Relaxed structures: P63/mmc Ti3SiC2(0001) on P63/mcm Ti5Si3(10-10)

10 cells of Ti3SiC2(0001) on 2 of Ti5Si3(10-10), with [1-100] along [0001]; the film is strained by −2.9% and −3.9% in the plane and +2.2% along its normal. The learned potential PET-MAD placed the film on the substrate, for up to three pairs of terminations. DFT then relaxed up to 6 Å on each side of the interface, with the rest of the substrate held and the rest of the film rigid, and the same atoms of each slab alone.

The interface (40 C, 44 Si and 100 Ti atoms), relaxed in r2SCAN+rVV10:
184
Lattice="5.1035 0 0 0 14.8799 0 0 0 43.2" pbc="T T F"
Si 1.276 2.251 6.832
Si 3.826 5.204 6.831
Si 1.276 9.691 6.832
Si 3.826 12.644 6.831
Ti 0 0.006 7.2
Ti 2.55 0.009 7.203
Ti 0 7.446 7.2
Ti 2.55 7.449 7.203
Ti 3.833 2.777 7.69
Ti 1.278 4.681 7.674
Ti 3.833 10.217 7.69
Ti 1.278 12.121 7.674
Si 3.83 0.818 9.335
Si 1.274 6.625 9.333
Si 3.83 8.258 9.335
Si 1.274 14.065 9.333
Ti 1.277 1.898 9.37
Ti 3.825 5.544 9.37
Ti 1.277 9.338 9.37
Ti 3.825 12.984 9.37
Ti 3.826 2.793 10.949
Ti 1.274 4.647 10.947
Ti 3.826 10.233 10.949
Ti 1.274 12.087 10.947
Ti 0.001 0 11.477
Ti 2.552 0.001 11.476
Ti 0.001 7.44 11.477
Ti 2.552 7.441 11.476
Si 1.276 2.261 11.858
Si 3.828 5.179 11.858
Si 1.276 9.701 11.858
Si 3.828 12.619 11.858
Si 3.828 1.459 13.248
Si 1.276 5.981 13.248
Si 3.828 8.899 13.248
Si 1.276 13.421 13.248
Ti 0.016 3.714 13.632
Ti 2.568 3.726 13.633
Ti 2.526 11.153 13.634
Ti 5.078 11.167 13.634
Ti 1.274 0.926 14.158
Ti 3.826 6.514 14.158
Ti 1.268 8.366 14.159
Ti 3.82 13.954 14.16
Ti 3.86 1.833 15.762
Si 1.315 2.895 15.759
Si 3.869 4.544 15.759
Ti 1.31 5.606 15.762
Ti 3.778 9.271 15.773
Si 1.216 10.34 15.759
Si 3.766 11.98 15.759
Ti 1.225 13.048 15.773
Ti 1.359 0.993 17.498
Ti 3.912 6.445 17.5
Ti 1.172 8.425 17.473
Ti 3.722 13.893 17.474
Ti 2.65 3.601 17.832
Ti 0.099 3.837 17.833
Ti 4.975 11.058 17.834
Ti 2.423 11.259 17.835
Si 4.028 1.453 18.27
Si 1.476 5.985 18.27
Si 3.606 8.895 18.311
Si 1.054 13.421 18.311
Ti 2.583 7.435 20.314
Ti 0.03 14.878 20.314
Ti 2.56 1.492 20.362
Ti 0.011 2.926 20.382
Ti 2.563 4.506 20.382
Ti 0.008 5.939 20.362
Ti 0.035 8.941 20.357
Ti 2.589 10.369 20.385
Ti 0.037 11.943 20.385
Ti 2.587 13.371 20.357
C 4.264 1.474 21.498
C 1.725 2.979 21.481
C 4.277 4.452 21.482
C 1.712 5.958 21.498
C 4.28 7.441 21.468
C 1.734 8.908 21.477
C 4.293 10.409 21.488
C 1.742 11.903 21.488
C 4.286 13.404 21.476
C 1.728 14.871 21.468
Ti 0.874 1.478 22.782
Ti 3.421 2.973 22.793
Ti 0.87 4.459 22.793
Ti 3.426 5.954 22.782
Ti 0.876 7.437 22.783
Ti 3.436 8.918 22.788
Ti 0.881 10.415 22.79
Ti 3.433 11.897 22.79
Ti 0.883 13.394 22.788
Ti 3.427 14.875 22.783
C 2.576 1.484 24.08
C 0.025 2.971 24.079
C 2.577 4.46 24.079
C 0.024 5.948 24.08
C 2.577 7.437 24.074
C 0.026 8.924 24.078
C 2.582 10.411 24.079
C 0.03 11.9 24.079
C 2.578 13.388 24.078
C 0.026 14.875 24.074
Ti 4.281 1.484 25.216
Ti 1.73 2.972 25.216
Ti 4.281 4.46 25.216
Ti 1.73 5.948 25.216
Ti 4.281 7.436 25.216
Ti 1.73 8.924 25.216
Ti 4.281 10.412 25.216
Ti 1.73 11.9 25.216
Ti 4.281 13.388 25.216
Ti 1.73 14.876 25.216
Si 0.888 1.484 27.279
Si 3.44 2.972 27.279
Si 0.888 4.46 27.279
Si 3.44 5.948 27.279
Si 0.888 7.436 27.279
Si 3.44 8.924 27.279
Si 0.888 10.412 27.279
Si 3.44 11.9 27.279
Si 0.888 13.388 27.279
Si 3.44 14.876 27.279
Ti 4.283 1.484 29.341
Ti 1.732 2.972 29.341
Ti 4.283 4.46 29.341
Ti 1.732 5.948 29.341
Ti 4.283 7.436 29.341
Ti 1.732 8.924 29.341
Ti 4.283 10.412 29.341
Ti 1.732 11.9 29.341
Ti 4.283 13.388 29.341
Ti 1.732 14.876 29.341
C 2.579 1.484 30.486
C 0.027 2.972 30.486
C 2.579 4.46 30.486
C 0.027 5.948 30.486
C 2.579 7.436 30.486
C 0.027 8.924 30.486
C 2.579 10.412 30.486
C 0.027 11.9 30.486
C 2.579 13.388 30.486
C 0.027 14.876 30.486
Ti 0.874 1.485 31.79
Ti 3.426 2.973 31.79
Ti 0.874 4.461 31.79
Ti 3.426 5.949 31.79
Ti 0.874 7.437 31.79
Ti 3.426 8.925 31.79
Ti 0.874 10.413 31.79
Ti 3.426 11.901 31.79
Ti 0.874 13.389 31.79
Ti 3.426 14.877 31.79
C 4.275 1.483 33.092
C 1.723 2.971 33.092
C 4.275 4.459 33.092
C 1.723 5.947 33.092
C 4.275 7.435 33.092
C 1.723 8.923 33.092
C 4.275 10.411 33.092
C 1.723 11.899 33.092
C 4.275 13.387 33.092
C 1.723 14.875 33.092
Ti 2.572 1.484 34.244
Ti 0.02 2.972 34.244
Ti 2.572 4.46 34.244
Ti 0.02 5.948 34.244
Ti 2.572 7.436 34.244
Ti 0.02 8.924 34.244
Ti 2.572 10.412 34.244
Ti 0.02 11.9 34.244
Ti 2.572 13.388 34.244
Ti 0.02 14.876 34.244
Si 3.415 0.003 36.371
Si 0.863 1.491 36.371
Si 3.415 2.979 36.371
Si 0.863 4.467 36.371
Si 3.415 5.955 36.371
Si 0.863 7.443 36.371
Si 3.415 8.931 36.371
Si 0.863 10.419 36.371
Si 3.415 11.906 36.371
Si 0.863 13.395 36.371

The strained slab of P63/mmc Ti3SiC2(0001) alone (40 C, 20 Si and 60 Ti atoms), relaxed in r2SCAN+rVV10:
120
Lattice="5.1035 0 0 0 14.8799 0 0 0 30.24" pbc="T T F"
Ti 2.552 1.483 7.14
Ti 0.001 2.971 7.14
Ti 2.552 4.459 7.14
Ti 0.001 5.947 7.14
Ti 2.552 7.435 7.14
Ti 0.001 8.923 7.14
Ti 2.552 10.411 7.14
Ti 0.001 11.899 7.14
Ti 2.552 13.387 7.14
Ti 0.001 14.875 7.14
C 4.257 1.483 8.228
C 1.705 2.971 8.228
C 4.257 4.459 8.228
C 1.705 5.947 8.228
C 4.257 7.435 8.228
C 1.705 8.923 8.228
C 4.257 10.411 8.228
C 1.705 11.899 8.228
C 4.257 13.387 8.228
C 1.705 14.875 8.228
Ti 0.855 1.483 9.562
Ti 3.406 2.971 9.562
Ti 0.855 4.459 9.562
Ti 3.406 5.947 9.562
Ti 0.854 7.435 9.562
Ti 3.406 8.923 9.562
Ti 0.855 10.411 9.562
Ti 3.406 11.899 9.562
Ti 0.854 13.387 9.562
Ti 3.406 14.875 9.562
C 2.557 1.483 10.846
C 0.005 2.971 10.846
C 2.557 4.459 10.846
C 0.005 5.947 10.846
C 2.557 7.435 10.846
C 0.005 8.923 10.846
C 2.557 10.411 10.846
C 0.005 11.899 10.846
C 2.557 13.387 10.846
C 0.005 14.875 10.846
Ti 4.26 1.483 11.983
Ti 1.708 2.971 11.983
Ti 4.26 4.459 11.983
Ti 1.708 5.947 11.983
Ti 4.26 7.435 11.983
Ti 1.708 8.923 11.983
Ti 4.26 10.411 11.983
Ti 1.708 11.899 11.983
Ti 4.26 13.387 11.983
Ti 1.708 14.875 11.983
Si 0.867 1.484 14.046
Si 3.419 2.971 14.046
Si 0.867 4.459 14.046
Si 3.419 5.947 14.046
Si 0.867 7.435 14.046
Si 3.419 8.923 14.046
Si 0.867 10.411 14.046
Si 3.419 11.899 14.046
Si 0.867 13.387 14.046
Si 3.419 14.875 14.046
Ti 4.262 1.483 16.108
Ti 1.711 2.971 16.108
Ti 4.262 4.459 16.108
Ti 1.711 5.947 16.108
Ti 4.262 7.435 16.108
Ti 1.711 8.923 16.108
Ti 4.262 10.411 16.108
Ti 1.711 11.899 16.108
Ti 4.262 13.387 16.108
Ti 1.711 14.875 16.108
C 2.558 1.483 17.253
C 0.006 2.971 17.253
C 2.558 4.459 17.253
C 0.006 5.947 17.253
C 2.558 7.435 17.253
C 0.006 8.923 17.253
C 2.558 10.411 17.253
C 0.006 11.899 17.253
C 2.558 13.387 17.253
C 0.006 14.875 17.253
Ti 0.853 1.484 18.557
Ti 3.405 2.972 18.557
Ti 0.853 4.46 18.557
Ti 3.405 5.948 18.557
Ti 0.853 7.436 18.557
Ti 3.405 8.924 18.557
Ti 0.853 10.412 18.557
Ti 3.405 11.9 18.557
Ti 0.853 13.388 18.557
Ti 3.405 14.876 18.557
C 4.254 1.482 19.858
C 1.702 2.97 19.858
C 4.254 4.458 19.858
C 1.702 5.946 19.858
C 4.254 7.434 19.858
C 1.702 8.922 19.858
C 4.254 10.41 19.858
C 1.702 11.898 19.858
C 4.254 13.386 19.858
C 1.702 14.874 19.858
Ti 2.551 1.483 21.011
Ti 5.103 2.971 21.011
Ti 2.551 4.459 21.011
Ti 5.103 5.947 21.011
Ti 2.551 7.435 21.011
Ti 5.103 8.923 21.011
Ti 2.551 10.411 21.011
Ti 5.103 11.899 21.011
Ti 2.551 13.387 21.011
Ti 5.103 14.875 21.011
Si 3.393 0.002 23.139
Si 0.842 1.49 23.139
Si 3.393 2.978 23.139
Si 0.842 4.466 23.139
Si 3.393 5.954 23.139
Si 0.842 7.442 23.139
Si 3.393 8.93 23.139
Si 0.842 10.418 23.139
Si 3.393 11.906 23.139
Si 0.842 13.394 23.139

The interface (40 C, 44 Si and 100 Ti atoms), relaxed in r2SCAN+rVV10:
184
Lattice="5.1035 0 0 0 14.8799 0 0 0 43.2" pbc="T T F"
Si 1.265 2.916 7.204
Si 3.837 4.53 7.205
Si 1.265 10.356 7.204
Si 3.837 11.97 7.205
Ti 3.82 1.917 7.308
Ti 1.281 5.529 7.307
Ti 3.82 9.357 7.308
Ti 1.281 12.969 7.307
Ti 1.275 0.944 8.787
Ti 3.829 6.496 8.787
Ti 1.275 8.384 8.787
Ti 3.829 13.936 8.787
Ti 2.552 3.721 9.348
Ti 2.552 11.161 9.348
Ti 0 3.72 9.356
Ti 0 11.16 9.356
Si 3.826 1.449 9.738
Si 1.276 5.991 9.737
Si 3.826 8.889 9.738
Si 1.276 13.431 9.737
Si 1.278 2.254 11.113
Si 3.828 5.185 11.114
Si 1.278 9.694 11.113
Si 3.828 12.625 11.114
Ti 0 0 11.505
Ti 2.552 0 11.504
Ti 0 7.44 11.505
Ti 2.552 7.44 11.504
Ti 3.828 2.79 12.022
Ti 1.276 4.65 12.022
Ti 3.828 10.23 12.022
Ti 1.276 12.09 12.022
Si 3.811 0.813 13.638
Si 1.26 6.626 13.638
Si 3.833 8.222 13.632
Ti 1.276 9.287 13.632
Ti 3.829 13.033 13.631
Si 1.283 14.097 13.632
Ti 1.261 1.9 13.661
Ti 3.813 5.54 13.662
Ti 3.829 10.275 15.142
Ti 1.28 12.044 15.142
Ti 3.777 2.784 15.251
Ti 1.225 4.655 15.251
Ti 2.546 0.012 15.8
Ti 2.542 7.444 15.766
Ti 5.097 7.426 15.799
Ti 5.094 14.876 15.763
Si 1.272 9.717 16.15
Si 3.829 12.601 16.149
Si 1.199 2.302 16.208
Si 3.751 5.137 16.209
Si 3.805 9.009 17.377
Si 1.249 13.31 17.376
Si 3.887 1.446 17.568
Si 1.333 5.992 17.569
Ti 2.53 11.164 18.011
Ti 5.082 11.156 18.017
Ti 2.462 3.658 18.161
Ti 5.014 3.78 18.161
Ti 1.345 0.768 18.28
Ti 3.894 6.671 18.281
Ti 1.262 8.495 18.412
Ti 3.812 13.824 18.41
Si 3.924 9.092 19.821
Si 1.377 13.222 19.82
Si 4.81 0.259 20.232
Si 1.071 2.33 20.18
Si 3.678 2.62 20.238
Si 1.126 4.812 20.24
Si 3.624 5.104 20.181
Si 2.256 7.175 20.233
Si 1.305 10.505 20.175
Si 3.843 11.813 20.175
Ti 2.172 0.024 22.086
Ti 4.724 7.41 22.087
Ti 2.224 8.916 22.182
Ti 4.753 10.405 22.21
Ti 2.201 11.909 22.214
Ti 4.776 13.398 22.182
Ti 4.758 1.535 22.323
Ti 2.215 3.02 22.338
Ti 4.766 4.416 22.341
Ti 2.206 5.899 22.323
C 0.498 8.893 23.288
C 3.047 10.412 23.342
C 0.494 11.902 23.342
C 3.05 13.422 23.288
C 3.033 1.47 23.366
C 0.481 5.965 23.368
C 3.073 7.445 23.365
C 0.522 14.869 23.365
C 0.51 2.975 23.466
C 3.061 4.459 23.468
Ti 1.352 7.449 24.644
Ti 3.907 8.923 24.642
Ti 1.348 10.407 24.647
Ti 3.9 11.907 24.647
Ti 1.355 13.391 24.643
Ti 3.904 14.865 24.644
Ti 1.357 1.464 24.679
Ti 3.901 2.962 24.715
Ti 1.35 4.471 24.716
Ti 3.908 5.97 24.68
C 4.754 1.485 25.96
C 2.202 2.973 25.96
C 4.754 4.461 25.96
C 2.202 5.949 25.96
C 4.754 7.437 25.96
C 2.202 8.925 25.96
C 4.754 10.413 25.96
C 2.202 11.901 25.96
C 4.754 13.389 25.96
C 2.202 14.877 25.96
Ti 3.05 1.485 27.102
Ti 0.499 2.973 27.102
Ti 3.05 4.461 27.102
Ti 0.499 5.949 27.102
Ti 3.05 7.437 27.102
Ti 0.499 8.925 27.102
Ti 3.05 10.413 27.102
Ti 0.499 11.901 27.102
Ti 3.05 13.389 27.102
Ti 0.499 14.877 27.102
Si 1.345 1.486 29.166
Si 3.897 2.974 29.166
Si 1.345 4.462 29.166
Si 3.897 5.95 29.166
Si 1.345 7.438 29.166
Si 3.897 8.926 29.166
Si 1.345 10.414 29.166
Si 3.897 11.902 29.166
Si 1.345 13.39 29.166
Si 3.897 14.878 29.166
Ti 0.498 -0.001 31.229
Ti 3.05 1.487 31.229
Ti 0.498 2.975 31.229
Ti 3.05 4.463 31.229
Ti 0.498 5.951 31.229
Ti 3.05 7.439 31.229
Ti 0.498 8.927 31.229
Ti 3.05 10.415 31.229
Ti 0.498 11.903 31.229
Ti 3.05 13.391 31.229
C 4.754 1.486 32.367
C 2.202 2.974 32.367
C 4.754 4.462 32.367
C 2.202 5.95 32.367
C 4.754 7.438 32.367
C 2.202 8.925 32.367
C 4.754 10.414 32.367
C 2.202 11.902 32.367
C 4.754 13.389 32.367
C 2.202 14.878 32.367
Ti 1.352 1.486 33.663
Ti 3.904 2.974 33.663
Ti 1.352 4.462 33.663
Ti 3.904 5.95 33.663
Ti 1.352 7.438 33.663
Ti 3.904 8.926 33.663
Ti 1.352 10.414 33.663
Ti 3.904 11.902 33.663
Ti 1.352 13.39 33.663
Ti 3.904 14.878 33.663
C 3.054 1.484 34.999
C 0.503 2.972 34.999
C 3.054 4.46 34.999
C 0.503 5.948 34.999
C 3.054 7.436 34.999
C 0.503 8.924 34.999
C 3.054 10.412 34.999
C 0.503 11.9 34.999
C 3.054 13.388 34.999
C 0.503 14.876 34.999
Ti 4.757 1.484 36.111
Ti 2.206 2.972 36.111
Ti 4.757 4.46 36.111
Ti 2.206 5.948 36.111
Ti 4.757 7.436 36.111
Ti 2.206 8.924 36.111
Ti 4.757 10.412 36.111
Ti 2.206 11.9 36.111
Ti 4.757 13.388 36.111
Ti 2.206 14.876 36.111

The strained slab of P63/mmc Ti3SiC2(0001) alone (40 C, 20 Si and 60 Ti atoms), relaxed in r2SCAN+rVV10:
120
Lattice="5.1035 0 0 0 14.8799 0 0 0 30.24" pbc="T T F"
Si 3.474 1.791 6.997
Si 0.923 11.598 6.995
Si 1.081 1.801 7.147
Si 3.634 11.586 7.148
Si 1.048 14.038 7.108
Si 3.6 14.229 7.109
Si 3.475 4.163 7.166
Si 0.924 9.226 7.166
Si 1.08 4.28 7.252
Si 3.632 9.104 7.252
Ti 2.196 0.028 9.312
Ti 4.746 1.454 9.345
Ti 2.219 5.883 9.272
Ti 4.771 7.502 9.271
Ti 2.195 11.931 9.345
Ti 4.748 13.357 9.312
Ti 2.202 2.95 9.358
Ti 4.756 4.461 9.375
Ti 2.204 8.924 9.375
Ti 4.753 10.436 9.357
C 0.516 5.966 10.41
C 3.068 7.419 10.41
C 3.05 1.483 10.483
C 0.486 2.961 10.47
C 3.038 4.468 10.483
C 0.486 8.917 10.483
C 3.038 10.424 10.47
C 0.498 11.902 10.483
C 3.041 13.395 10.462
C 0.489 14.87 10.462
Ti 1.342 1.479 11.775
Ti 3.897 2.974 11.777
Ti 1.347 4.464 11.77
Ti 3.901 5.959 11.752
Ti 1.35 7.426 11.752
Ti 3.899 8.921 11.77
Ti 1.345 10.411 11.777
Ti 3.894 11.906 11.775
Ti 1.343 13.396 11.764
Ti 3.895 14.868 11.764
C 4.747 1.484 13.057
C 2.195 2.972 13.057
C 4.747 4.46 13.057
C 2.195 5.948 13.057
C 4.747 7.436 13.057
C 2.195 8.924 13.057
C 4.747 10.412 13.057
C 2.195 11.9 13.057
C 4.747 13.388 13.057
C 2.195 14.876 13.057
Ti 3.044 1.485 14.2
Ti 0.492 2.973 14.2
Ti 3.044 4.461 14.2
Ti 0.492 5.949 14.2
Ti 3.044 7.436 14.2
Ti 0.492 8.925 14.2
Ti 3.044 10.413 14.2
Ti 0.492 11.901 14.2
Ti 3.044 13.389 14.2
Ti 0.492 14.877 14.2
Si 1.338 1.486 16.263
Si 3.89 2.974 16.263
Si 1.338 4.462 16.263
Si 3.89 5.95 16.263
Si 1.338 7.438 16.263
Si 3.89 8.926 16.263
Si 1.338 10.414 16.263
Si 3.89 11.902 16.263
Si 1.338 13.39 16.263
Si 3.89 14.878 16.263
Ti 3.043 1.486 18.327
Ti 0.492 2.974 18.327
Ti 3.043 4.462 18.327
Ti 0.492 5.95 18.327
Ti 3.043 7.438 18.327
Ti 0.492 8.926 18.327
Ti 3.043 10.414 18.327
Ti 0.492 11.902 18.327
Ti 3.043 13.39 18.327
Ti 0.492 14.878 18.327
C 4.747 1.485 19.464
C 2.195 2.973 19.464
C 4.747 4.461 19.464
C 2.195 5.949 19.464
C 4.747 7.437 19.464
C 2.195 8.925 19.464
C 4.747 10.413 19.464
C 2.195 11.901 19.464
C 4.747 13.389 19.464
C 2.195 14.877 19.464
Ti 1.345 1.485 20.76
Ti 3.897 2.973 20.76
Ti 1.345 4.461 20.76
Ti 3.897 5.949 20.76
Ti 1.345 7.437 20.76
Ti 3.897 8.925 20.76
Ti 1.345 10.413 20.76
Ti 3.897 11.901 20.76
Ti 1.345 13.389 20.76
Ti 3.897 14.877 20.76
C 3.048 1.484 22.096
C 0.496 2.972 22.096
C 3.048 4.46 22.096
C 0.496 5.948 22.096
C 3.048 7.436 22.096
C 0.496 8.924 22.096
C 3.048 10.412 22.096
C 0.496 11.9 22.096
C 3.048 13.388 22.096
C 0.496 14.876 22.096
Ti 4.75 1.484 23.208
Ti 2.199 2.972 23.208
Ti 4.75 4.46 23.208
Ti 2.199 5.947 23.208
Ti 4.75 7.435 23.208
Ti 2.199 8.923 23.208
Ti 4.75 10.411 23.208
Ti 2.199 11.899 23.208
Ti 4.75 13.387 23.208
Ti 2.199 14.875 23.208

The interface (40 C, 44 Si and 100 Ti atoms), relaxed in r2SCAN+rVV10:
184
Lattice="5.1035 0 0 0 14.8799 0 0 0 43.2" pbc="T T F"
Ti 1.276 1.011 6.98
Ti 3.826 6.434 6.98
Ti 1.276 8.451 6.98
Ti 3.826 13.874 6.98
Ti 0.002 3.72 7.408
Ti 2.549 3.722 7.405
Ti 0.002 11.16 7.408
Ti 2.549 11.162 7.405
Si 3.829 1.453 7.624
Si 1.275 5.988 7.629
Si 3.829 8.893 7.624
Si 1.275 13.428 7.629
Si 1.278 2.285 9.171
Si 3.829 5.155 9.169
Si 1.278 9.725 9.171
Si 3.829 12.595 9.169
Ti 0 0.001 9.468
Ti 2.552 0 9.466
Ti 0 7.441 9.468
Ti 2.552 7.44 9.466
Ti 3.828 2.781 10.052
Ti 1.276 4.658 10.052
Ti 3.828 10.221 10.052
Ti 1.276 12.098 10.052
Si 3.828 0.802 11.638
Ti 1.276 1.86 11.638
Ti 3.828 5.58 11.638
Si 1.276 6.638 11.638
Si 3.828 8.242 11.638
Ti 1.276 9.3 11.638
Ti 3.828 13.02 11.638
Si 1.276 14.078 11.638
Ti 3.871 2.799 13.231
Ti 1.32 4.642 13.231
Ti 3.783 10.241 13.229
Ti 1.232 12.08 13.23
Ti 0.001 0.001 13.761
Ti 2.552 0 13.754
Ti 0 7.441 13.754
Ti 2.553 7.44 13.761
Si 1.334 2.263 14.177
Si 3.886 5.178 14.177
Si 1.218 9.702 14.182
Si 3.769 12.618 14.182
Si 3.843 1.455 15.492
Si 1.291 5.986 15.493
Si 3.813 8.9 15.49
Si 1.261 13.421 15.49
Ti 0.083 3.685 15.986
Ti 2.635 3.757 15.986
Ti 2.47 11.125 15.991
Ti 5.022 11.196 15.991
Ti 1.311 0.924 16.49
Ti 3.863 6.517 16.49
Ti 1.24 8.366 16.505
Ti 3.792 13.955 16.504
Ti 4.002 1.794 17.934
Ti 1.45 5.648 17.934
Ti 3.648 9.214 17.931
Ti 1.096 13.109 17.93
Si 1.482 2.913 18.168
Si 4.034 4.529 18.168
Si 1.064 10.363 18.189
Si 3.616 11.96 18.188
Ti 0.011 0.001 20.209
Ti 2.562 7.444 20.209
Ti 2.537 1.498 20.289
Ti 5.088 3.024 20.303
Ti 2.536 4.421 20.303
Ti 5.089 5.948 20.288
Ti 0.064 8.941 20.265
Ti 2.617 10.458 20.278
Ti 0.065 11.867 20.278
Ti 2.616 13.385 20.263
C 1.708 0 21.363
C 4.261 1.483 21.395
C 1.7 2.965 21.443
C 4.251 4.48 21.442
C 1.708 5.962 21.395
C 4.26 7.445 21.362
C 1.749 8.919 21.38
C 4.312 10.406 21.423
C 1.76 11.92 21.423
C 4.301 13.406 21.38
Ti 3.428 0.005 22.695
Ti 0.852 1.485 22.699
Ti 3.417 2.97 22.718
Ti 0.865 4.475 22.718
Ti 3.404 5.96 22.699
Ti 0.876 7.441 22.695
Ti 3.437 8.931 22.7
Ti 0.896 10.418 22.707
Ti 3.447 11.908 22.707
Ti 0.885 13.394 22.7
C 0.025 -0.001 23.993
C 2.572 1.486 24.002
C 0.019 2.978 24.002
C 2.571 4.468 24.002
C 0.02 5.959 24.002
C 2.576 7.446 23.993
C 0.029 8.929 23.995
C 2.584 10.418 23.997
C 0.032 11.908 23.997
C 2.58 13.396 23.995
Ti 1.728 0.003 25.136
Ti 4.28 1.491 25.136
Ti 1.728 2.979 25.136
Ti 4.28 4.467 25.136
Ti 1.728 5.955 25.136
Ti 4.28 7.443 25.136
Ti 1.728 8.931 25.136
Ti 4.28 10.419 25.136
Ti 1.728 11.907 25.136
Ti 4.28 13.395 25.136
Si 3.439 0.003 27.199
Si 0.887 1.491 27.199
Si 3.439 2.979 27.199
Si 0.887 4.467 27.199
Si 3.439 5.955 27.199
Si 0.887 7.443 27.199
Si 3.439 8.931 27.199
Si 0.887 10.419 27.199
Si 3.439 11.907 27.199
Si 0.887 13.395 27.199
Ti 1.73 0.003 29.261
Ti 4.282 1.491 29.261
Ti 1.73 2.979 29.261
Ti 4.282 4.467 29.261
Ti 1.73 5.955 29.261
Ti 4.282 7.443 29.261
Ti 1.73 8.931 29.261
Ti 4.282 10.419 29.261
Ti 1.73 11.907 29.261
Ti 4.282 13.395 29.261
C 0.026 0.003 30.405
C 2.577 1.491 30.405
C 0.026 2.979 30.405
C 2.577 4.467 30.405
C 0.026 5.955 30.405
C 2.577 7.443 30.405
C 0.026 8.931 30.405
C 2.577 10.419 30.405
C 0.026 11.907 30.405
C 2.577 13.395 30.405
Ti 3.425 0.004 31.71
Ti 0.873 1.492 31.71
Ti 3.425 2.98 31.71
Ti 0.873 4.468 31.71
Ti 3.425 5.956 31.71
Ti 0.873 7.444 31.71
Ti 3.425 8.932 31.71
Ti 0.873 10.42 31.71
Ti 3.425 11.908 31.71
Ti 0.873 13.396 31.71
C 1.722 0.002 33.011
C 4.274 1.49 33.011
C 1.722 2.978 33.011
C 4.274 4.466 33.011
C 1.722 5.954 33.011
C 4.274 7.442 33.011
C 1.722 8.929 33.011
C 4.274 10.417 33.011
C 1.722 11.905 33.011
C 4.274 13.393 33.011
Ti 0.019 0.003 34.164
Ti 2.571 1.491 34.164
Ti 0.019 2.979 34.164
Ti 2.571 4.467 34.164
Ti 0.019 5.955 34.164
Ti 2.571 7.443 34.164
Ti 0.019 8.931 34.164
Ti 2.571 10.419 34.164
Ti 0.019 11.907 34.164
Ti 2.571 13.395 34.164
Si 3.413 0.009 36.291
Si 0.862 1.498 36.291
Si 3.413 2.986 36.291
Si 0.862 4.473 36.291
Si 3.413 5.961 36.291
Si 0.862 7.449 36.291
Si 3.413 8.937 36.291
Si 0.862 10.425 36.291
Si 3.413 11.913 36.291
Si 0.862 13.401 36.291
